Relaxed surfaces of RhBi15Sb16Y32 (Pm-3m)

Miller indices refer to the conventional cell with roughly a = 12.5 Å. A slab's termination, or an adsorbate's site, needn't be the most stable one. Unless it was free, the lattice is the bulk crystal's, which may come from another functional.

A (100) slab (15 Bi, 1 Rh, 16 Sb and 32 Y atoms), relaxed in RPBE with the first 32 atoms held:
64
Lattice="12.6224 0 0 0 12.6224 0 0 0 24.9397" pbc="T T F"
Bi 3.144 3.144 6.174
Bi 9.478 3.144 6.174
Bi 3.144 9.478 6.174
Bi 9.478 9.478 6.174
Bi 6.311 0 6.256
Bi 0 6.311 6.256
Sb 6.311 6.311 6.341
Y 3.004 0 6.527
Y 9.619 0 6.527
Y 0 3.004 6.527
Y 6.311 3.168 6.539
Y 3.168 6.311 6.539
Y 9.455 6.311 6.539
Y 6.311 9.455 6.539
Y 0 9.619 6.527
Rh 0 0 6.6
Y 0 0 9.383
Bi 3.154 0 9.554
Y 6.311 0 9.574
Bi 9.468 0 9.554
Bi 0 3.154 9.554
Y 3.195 3.195 9.595
Sb 6.311 3.159 9.559
Y 9.427 3.195 9.595
Y 0 6.311 9.574
Sb 3.159 6.311 9.559
Y 6.311 6.311 9.563
Sb 9.464 6.311 9.559
Y 3.195 9.427 9.595
Y 9.427 9.427 9.595
Bi 0 9.468 9.554
Sb 6.311 9.464 9.559
Bi 0 0 12.661
Sb 6.311 0 12.67
Sb 3.156 3.156 12.671
Y 6.311 3.16 12.73
Sb 9.467 3.156 12.671
Sb 0 6.311 12.67
Y 3.16 6.311 12.73
Sb 6.311 6.311 12.653
Y 9.462 6.311 12.73
Sb 3.156 9.467 12.671
Y 6.311 9.462 12.73
Sb 9.467 9.467 12.671
Y 3.174 0 12.768
Y 9.448 0 12.768
Y 0 3.174 12.768
Y 0 9.448 12.768
Y 0 0 15.737
Y 6.311 0 15.693
Y 3.198 3.198 15.699
Y 9.424 3.198 15.699
Y 0 6.311 15.693
Y 6.311 6.311 15.668
Y 3.198 9.424 15.699
Y 9.424 9.424 15.699
Sb 6.311 3.165 15.938
Sb 3.165 6.311 15.938
Sb 9.457 6.311 15.938
Sb 6.311 9.457 15.938
Bi 3.168 0 16.083
Bi 9.454 0 16.083
Bi 0 3.168 16.083
Bi 0 9.454 16.083

A (100) slab (15 Bi, 1 Rh, 16 Sb and 32 Y atoms), relaxed in RPBE with the first 32 atoms held:
64
Lattice="12.6224 0 0 0 12.6224 0 0 0 24.9397" pbc="T T F"
Bi 3.168 0 6.372
Bi 9.455 0 6.372
Bi 0 3.168 6.372
Bi 0 9.455 6.372
Sb 6.311 3.164 6.498
Sb 3.164 6.311 6.498
Sb 9.459 6.311 6.498
Sb 6.311 9.459 6.498
Y 0 0 6.668
Y 6.311 0 6.717
Y 3.197 3.197 6.711
Y 9.426 3.197 6.711
Y 0 6.311 6.717
Y 6.311 6.311 6.727
Y 3.197 9.426 6.711
Y 9.426 9.426 6.711
Bi 0 0 9.729
Y 3.174 0 9.729
Sb 6.311 0 9.729
Y 9.449 0 9.729
Y 0 3.174 9.729
Sb 3.159 3.159 9.729
Y 6.311 3.163 9.729
Sb 9.464 3.159 9.729
Sb 0 6.311 9.729
Y 3.163 6.311 9.729
Sb 6.311 6.311 9.729
Y 9.459 6.311 9.729
Y 0 9.449 9.729
Sb 3.159 9.464 9.729
Y 6.311 9.459 9.729
Sb 9.464 9.464 9.729
Bi 3.155 0 12.837
Bi 9.467 0 12.837
Bi 0 3.155 12.837
Sb 6.311 3.158 12.835
Sb 3.158 6.311 12.835
Sb 9.465 6.311 12.835
Bi 0 9.467 12.837
Sb 6.311 9.465 12.835
Y 6.311 0 12.916
Y 3.192 3.192 12.89
Y 9.43 3.192 12.89
Y 0 6.311 12.916
Y 6.311 6.311 12.895
Y 3.192 9.43 12.89
Y 9.43 9.43 12.89
Y 0 0 13.359
Y 3.049 0 15.882
Y 9.573 0 15.882
Y 0 3.049 15.882
Y 6.311 3.172 15.868
Y 3.172 6.311 15.868
Y 9.45 6.311 15.868
Y 6.311 9.45 15.868
Y 0 9.573 15.882
Rh 0 0 16.014
Sb 6.311 6.311 16.099
Bi 6.311 0 16.21
Bi 0 6.311 16.21
Bi 3.144 3.144 16.27
Bi 9.479 3.144 16.27
Bi 3.144 9.479 16.27
Bi 9.479 9.479 16.27

A (100) slab (15 Bi, 1 Rh, 16 Sb and 32 Y atoms), relaxed in RPBE with the first 32 atoms held:
64
Lattice="12.6224 0 0 0 12.6224 0 0 0 24.9397" pbc="T T F"
Bi 3.168 0 6.372
Bi 9.455 0 6.372
Bi 0 3.168 6.372
Bi 0 9.455 6.372
Sb 6.311 3.164 6.498
Sb 3.164 6.311 6.498
Sb 9.459 6.311 6.498
Sb 6.311 9.459 6.498
Y 0 0 6.668
Y 6.311 0 6.717
Y 3.197 3.197 6.711
Y 9.426 3.197 6.711
Y 0 6.311 6.717
Y 6.311 6.311 6.727
Y 3.197 9.426 6.711
Y 9.426 9.426 6.711
Bi 0 0 9.729
Y 3.174 0 9.729
Sb 6.311 0 9.729
Y 9.449 0 9.729
Y 0 3.174 9.729
Sb 3.159 3.159 9.729
Y 6.311 3.163 9.729
Sb 9.464 3.159 9.729
Sb 0 6.311 9.729
Y 3.163 6.311 9.729
Sb 6.311 6.311 9.729
Y 9.459 6.311 9.729
Y 0 9.449 9.729
Sb 3.159 9.464 9.729
Y 6.311 9.459 9.729
Sb 9.464 9.464 9.729
Bi 3.149 0.004 12.83
Bi 9.46 0.006 12.831
Bi 0.004 3.149 12.83
Sb 6.313 3.163 12.83
Sb 3.163 6.313 12.83
Sb 9.47 6.316 12.833
Bi 0.006 9.46 12.831
Sb 6.316 9.47 12.833
Y 6.301 0.005 12.921
Y 3.198 3.198 12.888
Y 9.431 3.198 12.891
Y 0.005 6.301 12.921
Y 6.318 6.318 12.898
Y 3.198 9.431 12.891
Y 9.437 9.437 12.893
Y 12.617 12.617 13.333
Y 2.915 0.035 15.876
Y 9.437 0.046 15.878
Y 0.035 2.915 15.876
Y 6.322 3.186 15.863
Y 3.186 6.322 15.863
Y 9.461 6.33 15.867
Y 0.046 9.437 15.878
Y 6.33 9.461 15.867
Rh 12.616 12.616 16.003
Sb 6.33 6.33 16.099
Bi 6.256 0.008 16.212
Bi 0.008 6.256 16.212
Bi 3.17 3.17 16.269
Bi 9.493 3.163 16.268
Bi 3.163 9.493 16.268
Bi 9.521 9.521 16.262
